Relaxed structures from a DFT study of Ti at the coincidence interface of Rh(111) with Ta-terminated WC-type TaN(0001)

They can include metastable forms and reference structures, such as a clean host or a free molecule. Learned potentials proposed many of the starting structures, and made any amorphous part.

A periodic cell (N39Rh95Ta52Ti), relaxed in r2SCAN with the first 42 atoms held:
187
Lattice="10.7495 0 0 -5.3747 9.3093 0 -5.3747 3.1031 24.1894" pbc="T T T"
Rh 2.995 0.157 0.047
Rh 0.379 0.377 0.047
Rh -3.879 7.311 0.047
N 0.799 2.875 20.367
N 3.673 3.554 20.371
N -4.192 4.278 20.402
N -1.276 5.026 20.371
N 1.623 5.718 20.35
N -6.252 6.426 20.367
N -3.349 7.147 20.393
N -0.427 7.853 20.367
N 2.473 8.575 20.371
N -5.403 9.31 20.393
N -2.502 10.007 20.393
N 0.404 10.711 20.402
N -7.465 11.475 20.402
Ta 0.372 4.586 21.834
Ta 3.23 5.201 21.834
Ta 1.268 7.368 21.834
Ta -3.751 8.821 21.839
Ta 5.277 3.033 21.867
Ta -2.529 3.896 21.867
Ta -4.65 5.93 21.858
Ta -1.665 6.715 21.858
Ta -6.618 8.068 21.858
Ta -0.798 9.489 21.858
Ta -8.628 10.225 21.867
Ta -5.806 11.045 21.858
Ta -2.97 11.681 21.858
Rh 0.361 3.271 24.041
Rh 3.103 3.512 24.026
Rh -1.027 5.54 24.026
Rh 1.623 5.718 23.971
Rh -6.376 5.848 24.041
Rh 0.135 8.035 24.041
Rh -7.955 8.103 24.026
Rh -5.049 8.054 24.039
Rh -2.438 8.081 24.039
Rh -3.767 10.329 24.039
Rh -3.614 5.725 24.094
Rh -6.501 10.251 24.094
Rh -1.139 10.488 24.094
Rh 5.686 1.819 2.136
Rh 8.35 1.877 2.129
Rh 4.309 4.126 2.131
Rh -1.098 4.196 2.13
Rh 1.639 4.166 2.119
Rh 6.964 4.157 2.13
Rh 0.275 6.489 2.12
Rh 2.967 6.509 2.123
Rh 1.668 8.843 2.129
Rh 3.005 1.797 2.167
Rh 0.29 1.896 2.178
Rh -2.464 6.49 2.171
Rh 5.603 6.476 2.179
Rh -3.751 8.825 2.245
Rh -1.018 8.791 2.175
Rh 4.334 8.877 2.169
Rh -1.058 1.087 4.349
Rh 4.326 1.055 4.346
Rh 7.012 1.063 4.323
Rh -2.396 3.418 4.299
Rh 0.287 3.418 4.339
Rh 2.951 3.401 4.313
Rh 5.644 3.384 4.325
Rh -3.766 5.718 4.349
Rh -1.056 5.729 4.338
Rh 1.626 5.722 4.324
Rh 4.29 5.71 4.34
Rh 0.301 8.022 4.313
Rh 2.97 8.044 4.339
Rh 1.631 1.081 4.378
Rh -5.105 8.047 4.379
Rh -2.395 8.045 4.38
Rh -1.071 2.621 6.511
Rh 1.612 2.637 6.54
Rh 4.316 2.627 6.541
Rh 6.992 2.614 6.5
Rh 2.961 4.944 6.545
Rh 5.66 4.944 6.516
Rh -2.382 4.951 6.508
Rh 4.303 7.248 6.549
Rh -3.735 7.27 6.545
Rh -1.035 7.287 6.54
Rh 1.621 7.268 6.545
Rh -5.101 9.598 6.544
Rh -2.403 9.615 6.544
Rh 0.285 9.616 6.527
Rh 2.962 9.582 6.513
Rh 0.292 4.954 6.554
Rh 0.251 1.802 8.738
Rh 8.322 1.791 8.654
Rh 2.931 1.863 8.708
Ti 5.615 1.886 8.661
Rh -1.041 4.141 8.708
Rh 4.327 4.199 8.71
Rh 7.051 4.181 8.653
Rh -5.042 6.495 8.734
Rh -2.37 6.522 8.717
Rh -3.742 8.83 8.723
Rh 1.594 8.819 8.708
Rh 4.312 8.788 8.717
Rh -1.075 8.898 8.734
Rh 1.633 4.168 8.767
Rh 0.275 6.507 8.765
Rh 2.968 6.507 8.772
Rh -2.378 3.292 10.815
Rh 5.723 3.511 10.832
Rh 1.49 10.422 10.824
Rh 0.343 3.321 11.016
Rh 3.064 3.525 11.03
Rh -0.998 5.592 11.021
Rh -3.609 5.704 10.966
Rh 4.34 5.838 11.021
Rh -5.059 8.032 11.01
Rh -2.4 8.102 11.02
Rh 0.183 8.059 11.015
Rh 2.81 8.077 11.033
Rh -6.539 10.274 10.968
Rh -3.791 10.365 11.016
Rh -1.118 10.521 10.966
Rh 1.625 5.73 11.114
Ta -0.435 1.729 13.205
Ta 2.406 2.37 13.21
Ta 5.284 3.017 13.204
Ta -2.536 3.886 13.195
Ta 0.367 4.585 13.241
Ta 3.233 5.195 13.242
Ta -4.646 5.927 13.205
Ta -1.674 6.708 13.207
Ta 1.268 7.372 13.243
Ta -6.617 8.07 13.208
Ta -3.752 8.822 13.207
Ta -0.805 9.49 13.212
Ta 2.117 10.223 13.201
N -2.09 2.156 14.666
N 0.799 2.873 14.698
N 3.676 3.552 14.697
N -4.192 4.279 14.668
N -1.278 5.022 14.696
N 1.623 5.718 14.719
N 4.498 6.426 14.699
N -3.35 7.147 14.666
N -0.429 7.854 14.698
N 2.471 8.576 14.697
N -5.402 9.309 14.667
N -2.506 10.005 14.669
N 0.398 10.705 14.672
Ta 2.452 2.369 16.096
Ta 5.343 3.082 16.092
Ta -2.519 3.812 16.089
Ta 0.378 4.527 16.106
Ta 3.275 5.234 16.106
Ta -4.587 5.952 16.093
Ta -1.691 6.673 16.095
Ta 1.215 7.389 16.107
Ta -6.642 8.108 16.095
Ta -3.752 8.82 16.088
Ta -0.851 9.53 16.095
Ta 2.044 10.256 16.091
Ta -5.818 10.977 16.093
N 0.796 2.852 17.533
N 3.694 3.558 17.534
N -4.171 4.281 17.533
N -1.283 5.004 17.533
N 1.623 5.717 17.535
N -6.232 6.434 17.533
N -3.345 7.149 17.531
N -0.445 7.865 17.534
N 2.458 8.59 17.534
N -5.403 9.304 17.531
N -2.508 10.009 17.532
N 0.389 10.727 17.534
N -7.473 11.453 17.533
Ta 5.343 3.083 18.978
Ta -2.519 3.813 18.977
Ta 0.378 4.528 18.964
Ta 3.275 5.234 18.964
Ta -4.587 5.953 18.972
Ta -1.691 6.674 18.97
Ta 1.215 7.39 18.964
Ta -6.641 8.109 18.97
Ta -3.752 8.82 18.971
Ta -0.85 9.531 18.973
Ta -8.704 10.257 18.978
Ta -5.817 10.978 18.972
Ta -2.923 11.679 18.971

A periodic cell (N39Rh95Ta52Ti), relaxed in r2SCAN with the first 42 atoms held:
187
Lattice="10.7495 0 0 -5.3747 9.3093 0 -5.3747 3.1031 24.1894" pbc="T T T"
Rh 2.995 0.157 0.047
Rh 0.379 0.377 0.047
Rh -3.879 7.311 0.047
N 0.799 2.875 20.367
N 3.673 3.554 20.371
N -4.192 4.278 20.402
N -1.276 5.026 20.371
N 1.623 5.718 20.35
N -6.252 6.426 20.367
N -3.349 7.147 20.393
N -0.427 7.853 20.367
N 2.473 8.575 20.371
N -5.403 9.31 20.393
N -2.502 10.007 20.393
N 0.404 10.711 20.402
N -7.465 11.475 20.402
Ta 0.372 4.586 21.834
Ta 3.23 5.201 21.834
Ta 1.268 7.368 21.834
Ta -3.751 8.821 21.839
Ta 5.277 3.033 21.867
Ta -2.529 3.896 21.867
Ta -4.65 5.93 21.858
Ta -1.665 6.715 21.858
Ta -6.618 8.068 21.858
Ta -0.798 9.489 21.858
Ta -8.628 10.225 21.867
Ta -5.806 11.045 21.858
Ta -2.97 11.681 21.858
Rh 0.361 3.271 24.041
Rh 3.103 3.512 24.026
Rh -1.027 5.54 24.026
Rh 1.623 5.718 23.971
Rh -6.376 5.848 24.041
Rh 0.135 8.035 24.041
Rh -7.955 8.103 24.026
Rh -5.049 8.054 24.039
Rh -2.438 8.081 24.039
Rh -3.767 10.329 24.039
Rh -3.614 5.725 24.094
Rh -6.501 10.251 24.094
Rh -1.139 10.488 24.094
Rh 5.682 1.816 2.133
Rh 8.344 1.877 2.133
Rh 4.306 4.121 2.132
Rh -1.101 4.194 2.13
Rh 1.636 4.165 2.119
Rh 6.963 4.152 2.134
Rh 0.273 6.484 2.125
Rh 2.963 6.503 2.12
Rh 1.663 8.84 2.128
Rh 3.004 1.797 2.169
Rh 0.285 1.899 2.172
Rh -2.465 6.482 2.167
Rh 5.601 6.469 2.178
Rh -3.749 8.818 2.241
Rh -1.018 8.786 2.175
Rh 4.329 8.872 2.168
Rh 4.319 1.046 4.347
Rh -1.059 1.081 4.345
Rh 7.009 1.054 4.327
Rh -2.408 3.409 4.328
Rh 0.282 3.404 4.314
Rh 2.955 3.391 4.34
Rh 5.639 3.382 4.327
Rh -1.058 5.727 4.34
Rh 1.62 5.718 4.324
Rh 4.284 5.71 4.34
Rh 0.298 8.028 4.337
Rh 2.978 8.046 4.314
Rh 1.621 1.073 4.373
Rh -3.768 5.717 4.35
Rh -5.109 8.042 4.375
Rh -2.413 8.042 4.352
Rh -1.067 2.612 6.511
Rh 1.595 2.631 6.539
Rh 4.285 2.627 6.516
Rh 6.999 2.613 6.49
Rh 5.654 4.944 6.519
Rh -2.381 4.952 6.519
Rh 4.296 7.248 6.539
Rh -3.74 7.267 6.538
Rh -5.111 9.587 6.545
Rh -2.418 9.602 6.533
Rh 0.275 9.594 6.518
Rh 2.957 9.565 6.509
Rh 2.947 4.947 6.555
Rh 0.286 4.959 6.563
Rh -1.037 7.274 6.553
Rh 1.611 7.257 6.555
Rh 0.247 1.8 8.732
Rh 8.321 1.782 8.659
Rh 2.926 1.851 8.715
Rh 5.612 1.876 8.656
Rh -1.039 4.147 8.717
Rh 4.314 4.205 8.713
Rh 7.051 4.18 8.659
Rh -2.358 6.513 8.714
Rh 5.697 6.491 8.733
Rh -3.755 8.814 8.72
Rh 1.56 8.797 8.719
Rh 4.298 8.773 8.713
Rh -1.096 8.866 8.729
Rh 1.62 4.166 8.768
Ti 0.271 6.485 8.777
Rh 2.942 6.493 8.769
Rh -2.372 3.277 10.826
Rh 5.723 3.481 10.816
Rh 1.502 10.393 10.827
Rh 0.344 3.315 11.023
Rh 3.06 3.517 11.035
Rh -1.017 5.553 11.045
Rh -3.61 5.685 10.968
Rh 4.341 5.816 11.024
Rh -5.061 8.015 11.006
Rh 0.176 8.05 11.007
Rh -2.399 8.078 11.012
Rh 2.798 8.057 11.031
Rh -6.542 10.26 10.961
Rh -3.79 10.354 11.007
Rh -1.111 10.509 10.965
Rh 1.636 5.707 11.11
Ta -0.435 1.729 13.203
Ta 2.405 2.365 13.209
Ta 5.284 3.034 13.196
Ta -2.532 3.889 13.199
Ta 0.366 4.584 13.248
Ta 3.234 5.193 13.246
Ta -4.645 5.927 13.205
Ta -1.669 6.726 13.213
Ta 1.267 7.365 13.245
Ta 4.133 8.069 13.206
Ta -3.754 8.821 13.203
Ta -0.804 9.495 13.208
Ta 2.117 10.226 13.198
N -2.087 2.162 14.666
N 0.8 2.871 14.699
N 3.675 3.552 14.698
N -4.191 4.281 14.667
N -1.276 5.024 14.699
N 1.622 5.717 14.724
N 4.498 6.426 14.699
N -3.351 7.147 14.666
N -0.429 7.852 14.702
N 2.471 8.575 14.696
N -5.402 9.308 14.665
N -2.503 10.005 14.666
N 0.399 10.709 14.666
Ta 2.452 2.369 16.096
Ta 5.344 3.082 16.09
Ta -2.518 3.812 16.09
Ta 0.379 4.527 16.108
Ta 3.275 5.234 16.108
Ta -4.587 5.953 16.093
Ta -1.691 6.673 16.097
Ta 1.215 7.39 16.108
Ta -6.642 8.109 16.094
Ta -3.752 8.82 16.086
Ta -0.85 9.531 16.094
Ta 2.044 10.256 16.09
Ta -5.817 10.977 16.092
N 0.797 2.852 17.534
N 3.694 3.557 17.534
N -4.171 4.281 17.533
N -1.283 5.004 17.534
N 1.623 5.717 17.536
N -6.231 6.434 17.533
N -3.345 7.149 17.531
N -0.445 7.866 17.534
N 2.459 8.591 17.534
N -5.402 9.304 17.531
N -2.508 10.009 17.531
N 0.389 10.727 17.533
N -7.473 11.453 17.533
Ta 5.344 3.083 18.977
Ta -2.519 3.813 18.977
Ta 0.379 4.528 18.964
Ta 3.275 5.235 18.964
Ta -4.587 5.953 18.972
Ta -1.691 6.674 18.971
Ta 1.216 7.39 18.964
Ta -6.641 8.11 18.97
Ta -3.752 8.821 18.971
Ta -0.85 9.531 18.973
Ta -8.704 10.257 18.977
Ta -5.817 10.978 18.972
Ta -2.923 11.679 18.971

A periodic cell (N39Rh95Ta52Ti), relaxed in r2SCAN with the first 42 atoms held:
187
Lattice="10.7495 0 0 -5.3747 9.3093 0 -5.3747 3.1031 24.1894" pbc="T T T"
Rh 2.995 0.157 0.047
Rh 0.379 0.377 0.047
Rh -3.879 7.311 0.047
N 0.799 2.875 20.367
N 3.673 3.554 20.371
N -4.192 4.278 20.402
N -1.276 5.026 20.371
N 1.623 5.718 20.35
N -6.252 6.426 20.367
N -3.349 7.147 20.393
N -0.427 7.853 20.367
N 2.473 8.575 20.371
N -5.403 9.31 20.393
N -2.502 10.007 20.393
N 0.404 10.711 20.402
N -7.465 11.475 20.402
Ta 0.372 4.586 21.834
Ta 3.23 5.201 21.834
Ta 1.268 7.368 21.834
Ta -3.751 8.821 21.839
Ta 5.277 3.033 21.867
Ta -2.529 3.896 21.867
Ta -4.65 5.93 21.858
Ta -1.665 6.715 21.858
Ta -6.618 8.068 21.858
Ta -0.798 9.489 21.858
Ta -8.628 10.225 21.867
Ta -5.806 11.045 21.858
Ta -2.97 11.681 21.858
Rh 0.361 3.271 24.041
Rh 3.103 3.512 24.026
Rh -1.027 5.54 24.026
Rh 1.623 5.718 23.971
Rh -6.376 5.848 24.041
Rh 0.135 8.035 24.041
Rh -7.955 8.103 24.026
Rh -5.049 8.054 24.039
Rh -2.438 8.081 24.039
Rh -3.767 10.329 24.039
Rh -3.614 5.725 24.094
Rh -6.501 10.251 24.094
Rh -1.139 10.488 24.094
Rh 5.667 1.816 2.13
Rh 8.331 1.876 2.13
Rh 4.288 4.124 2.13
Rh -1.115 4.191 2.138
Rh 1.617 4.166 2.121
Rh 6.946 4.154 2.127
Rh 0.259 6.484 2.117
Rh 2.946 6.506 2.122
Rh 1.649 8.838 2.131
Rh 2.985 1.795 2.171
Rh 0.27 1.895 2.175
Rh -2.48 6.485 2.166
Rh 5.583 6.475 2.174
Rh -3.769 8.822 2.242
Rh -1.033 8.784 2.176
Rh 4.314 8.876 2.167
Rh 4.295 1.049 4.345
Rh -1.09 1.075 4.348
Rh 6.982 1.054 4.32
Rh -2.439 3.404 4.316
Rh 0.249 3.416 4.331
Rh 2.931 3.391 4.335
Rh 5.612 3.383 4.316
Rh -3.801 5.718 4.341
Rh -1.088 5.726 4.33
Rh 1.595 5.721 4.322
Rh 4.258 5.712 4.334
Rh 0.273 8.032 4.332
Rh 2.941 8.041 4.339
Rh 1.597 1.071 4.371
Rh -5.136 8.043 4.373
Rh -2.428 8.037 4.369
Rh -1.11 2.61 6.513
Rh 1.551 2.638 6.511
Rh 4.253 2.632 6.504
Rh 6.972 2.622 6.462
Rh -2.424 4.946 6.502
Rh 0.243 4.944 6.547
Rh 5.618 4.945 6.508
Rh 2.911 4.951 6.547
Rh -3.776 7.269 6.535
Rh -1.078 7.257 6.51
Rh 4.266 7.251 6.546
Rh -5.141 9.591 6.538
Rh -2.442 9.607 6.531
Rh 0.241 9.603 6.518
Rh 2.918 9.574 6.524
Rh 1.579 7.264 6.557
Rh 7 4.18 8.646
Rh 0.199 1.798 8.724
Rh 8.26 1.78 8.674
Rh 2.884 1.866 8.706
Rh 5.577 1.897 8.655
Rh -1.101 4.121 8.722
Rh 4.261 4.216 8.695
Rh -2.417 6.516 8.71
Rh 5.663 6.5 8.736
Rh -3.793 8.826 8.717
Rh -1.129 8.85 8.738
Rh 1.532 8.826 8.745
Rh 4.267 8.793 8.729
Rh 1.566 4.161 8.763
Rh 0.224 6.489 8.762
Rh 2.914 6.509 8.777
Ti -1.254 10.53 10.729
Rh -2.489 3.262 10.83
Rh 5.636 3.518 10.798
Rh -3.667 5.689 10.948
Rh 1.266 10.357 10.944
Rh 0.253 3.309 11.013
Rh 2.994 3.503 11.016
Rh -1.067 5.556 11.026
Rh 4.285 5.836 11.01
Rh -5.106 8.037 11.01
Rh -2.454 8.106 11.004
Rh -6.621 10.266 10.983
Rh -3.839 10.376 10.996
Rh 1.562 5.736 11.121
Rh 0.099 7.955 11.058
Rh 2.737 8.085 11.053
Ta -0.411 1.713 13.207
Ta 2.429 2.358 13.211
Ta 5.332 3.016 13.187
Ta -2.487 3.903 13.197
Ta 0.379 4.585 13.241
Ta 3.252 5.194 13.241
Ta -4.631 5.938 13.203
Ta -1.643 6.731 13.21
Ta -6.596 8.07 13.209
Ta -3.708 8.824 13.206
Ta -0.746 9.463 13.233
Ta 2.157 10.232 13.224
Ta 1.299 7.371 13.255
N -2.06 2.166 14.673
N 0.82 2.871 14.698
N 3.701 3.543 14.684
N -4.165 4.282 14.659
N -1.253 5.028 14.703
N 1.642 5.715 14.723
N 4.517 6.424 14.699
N -3.332 7.151 14.668
N -0.405 7.857 14.702
N 2.493 8.58 14.708
N -5.383 9.305 14.667
N -2.485 9.998 14.675
N 0.436 10.708 14.675
Ta 2.47 2.368 16.095
Ta 5.363 3.082 16.087
Ta -2.501 3.816 16.09
Ta 0.396 4.529 16.107
Ta 3.292 5.232 16.105
Ta -4.571 5.952 16.091
Ta -1.676 6.675 16.098
Ta 1.232 7.391 16.113
Ta -6.626 8.108 16.097
Ta -3.736 8.82 16.089
Ta -0.834 9.534 16.097
Ta 2.064 10.258 16.1
Ta -5.798 10.978 16.094
N 0.809 2.852 17.533
N 3.707 3.558 17.532
N -4.16 4.282 17.532
N -1.271 5.005 17.535
N 1.635 5.717 17.536
N -6.22 6.433 17.533
N -3.334 7.149 17.532
N -0.434 7.867 17.536
N 2.471 8.59 17.538
N -5.391 9.304 17.532
N -2.495 10.009 17.533
N 0.4 10.728 17.536
N -7.46 11.456 17.536
Ta 5.349 3.083 18.977
Ta -2.513 3.814 18.978
Ta 0.385 4.529 18.964
Ta 3.281 5.234 18.963
Ta -4.582 5.953 18.972
Ta -1.685 6.674 18.971
Ta 1.221 7.39 18.966
Ta -6.635 8.109 18.972
Ta -3.746 8.821 18.972
Ta -0.844 9.532 18.974
Ta -8.698 10.258 18.98
Ta -5.811 10.978 18.973
Ta -2.917 11.679 18.97

A slab (N39Rh95Ta52Ti, net moment 3.3 μB), relaxed in r2SCAN with the first 42 atoms held:
187
Lattice="10.7495 0 0 -5.3747 9.3093 0 0 0 34.85" pbc="T T F"
N 0.803 2.876 13.643
N 3.677 3.555 13.647
N -1.272 5.027 13.647
N 1.627 5.719 13.626
N 4.501 6.427 13.643
N -0.423 7.855 13.643
N 2.477 8.576 13.647
N 10.725 0.002 13.669
N 2.876 0.699 13.669
N 5.783 1.403 13.678
N 8.663 2.167 13.678
N 6.561 4.279 13.678
N -3.345 7.148 13.669
Ta 4.581 0.181 15.133
Ta 7.5 0.917 15.143
Ta -0.427 1.738 15.133
Ta 2.408 2.373 15.134
Ta 5.281 3.034 15.143
Ta 8.224 3.897 15.143
Ta 0.376 4.587 15.11
Ta 3.234 5.202 15.11
Ta 6.103 5.931 15.133
Ta -1.661 6.716 15.134
Ta 1.272 7.369 15.11
Ta 4.135 8.069 15.134
Ta -3.747 8.822 15.115
Rh 1.627 5.719 17.247
Rh 1.612 1.021 17.314
Rh 0.365 3.272 17.317
Rh 3.107 3.513 17.302
Rh -1.023 5.542 17.302
Rh 4.377 5.85 17.317
Rh 0.139 8.036 17.317
Rh -2.434 8.082 17.314
Rh 2.798 8.104 17.302
Rh 5.704 8.055 17.314
Rh 9.627 0.943 17.37
Rh 4.24 1.18 17.37
Rh 7.139 5.726 17.37
Rh 6.875 1.106 17.512
Rh 8.373 3.261 17.512
Rh 5.757 3.482 17.512
Ta 4.521 0.229 6.504
Ta 7.415 0.946 6.505
Ta -0.44 1.661 6.504
Ta 2.454 2.376 6.503
Ta 5.349 3.093 6.505
Ta 8.241 3.809 6.505
Ta 0.386 4.525 6.5
Ta 3.281 5.241 6.5
Ta 6.175 5.957 6.504
Ta -1.681 6.674 6.503
Ta 1.214 7.391 6.5
Ta 4.108 8.107 6.503
Ta -3.748 8.822 6.505
N 2.868 0.705 7.97
N 5.762 1.422 7.971
N 8.656 2.139 7.971
N 0.8 2.854 7.968
N 3.695 3.569 7.968
N 6.588 4.287 7.971
N -1.269 5.003 7.968
N 1.627 5.719 7.964
N 4.522 6.436 7.968
N -3.335 7.152 7.97
N -0.441 7.868 7.968
N 2.455 8.585 7.968
N 5.349 9.301 7.97
Ta 4.522 0.228 9.37
Ta 7.417 0.946 9.371
Ta -0.44 1.663 9.37
Ta 2.455 2.376 9.367
Ta 5.348 3.092 9.371
Ta 8.241 3.81 9.371
Ta 0.386 4.526 9.363
Ta 3.281 5.241 9.363
Ta 6.174 5.958 9.37
Ta -1.682 6.674 9.367
Ta 1.215 7.391 9.363
Ta 4.109 8.107 9.367
Ta -3.748 8.822 9.37
N 2.87 0.704 10.811
N 5.765 1.421 10.813
N 8.655 2.143 10.812
N 0.8 2.855 10.804
N 3.696 3.566 10.805
N 6.585 4.285 10.813
N -1.272 5.005 10.805
N 1.627 5.719 10.796
N 4.521 6.435 10.804
N -3.337 7.151 10.811
N -0.44 7.867 10.804
N 2.458 8.588 10.805
N 5.349 9.303 10.811
Ta -0.439 1.67 12.25
Ta 2.456 2.373 12.246
Ta 0.384 4.53 12.235
Ta 3.279 5.237 12.235
Ta -1.685 6.675 12.246
Ta 1.219 7.391 12.235
Ta 4.111 8.11 12.246
Ta 4.528 0.224 12.25
Ta 7.423 0.948 12.256
Ta 5.347 3.086 12.256
Ta 8.236 3.815 12.256
Ta 6.167 5.955 12.25
Ta -3.748 8.822 12.251
Rh 0.277 0.277 19.597
Rh 2.966 0.301 19.587
Rh 5.604 0.264 19.641
Rh 8.291 0.275 19.631
Rh -1.009 2.58 19.637
Rh 1.668 2.638 19.595
Rh 4.332 2.669 19.635
Rh -2.362 4.901 19.634
Rh 0.315 4.92 19.602
Rh 2.974 4.982 19.602
Rh 5.667 5.008 19.64
Rh -1.061 7.226 19.601
Rh -3.73 7.271 19.588
Rh 1.593 7.256 19.602
Rh 4.277 7.296 19.596
Rh 7.008 2.612 19.703
Rh 0.305 1.824 21.804
Rh 2.988 1.849 21.785
Rh 5.649 1.843 21.832
Rh 8.343 1.833 21.815
Rh -1.04 4.145 21.814
Rh 1.644 4.163 21.8
Rh 4.326 4.193 21.814
Rh 7.011 4.175 21.832
Rh -2.404 6.489 21.804
Rh 0.275 6.484 21.8
Rh 2.969 6.511 21.8
Rh 5.663 6.509 21.786
Rh -3.748 8.824 21.794
Rh -1.082 8.815 21.804
Rh 1.605 8.818 21.814
Rh 4.313 8.828 21.805
Rh 1.627 1.059 24.016
Rh 4.31 1.057 24.014
Rh 7.007 1.06 24.016
Rh 9.71 1.059 24.015
Rh 0.295 3.38 24.009
Rh 2.975 3.39 24.007
Rh 5.66 3.396 24.018
Rh 8.356 3.39 24.016
Rh -1.059 5.716 24.009
Rh 1.633 5.717 24.001
Rh 4.316 5.729 24.01
Rh 7.001 5.73 24.014
Rh -2.413 8.049 24.014
Rh 0.282 8.043 24.011
Rh 2.981 8.053 24.007
Rh 5.662 8.06 24.016
Rh 2.951 0.289 26.195
Rh 5.659 0.288 26.184
Rh 8.37 0.289 26.187
Rh -1.047 2.598 26.186
Rh 1.623 2.596 26.191
Rh 4.313 2.613 26.185
Rh 7.007 2.614 26.185
Rh -2.403 4.945 26.183
Rh 0.286 4.937 26.183
Rh 2.973 4.944 26.183
Rh 5.659 4.949 26.185
Rh -3.76 7.29 26.194
Rh -1.066 7.272 26.187
Rh 1.633 7.273 26.183
Rh 4.326 7.29 26.189
Ti 0.287 0.29 26.281
Rh 2.97 1.833 28.344
Rh 5.665 1.835 28.331
Rh 8.36 1.836 28.34
Rh -1.059 4.173 28.333
Rh 1.637 4.173 28.332
Rh 4.317 4.17 28.33
Rh 7.009 4.169 28.331
Rh -2.397 6.488 28.337
Rh 0.288 6.493 28.329
Rh 2.971 6.49 28.333
Rh 5.66 6.505 28.343
Rh -1.047 8.819 28.337
Rh 1.625 8.822 28.333
Rh 0.289 1.833 28.351
Rh -3.751 8.826 28.356
Rh 4.325 8.827 28.354
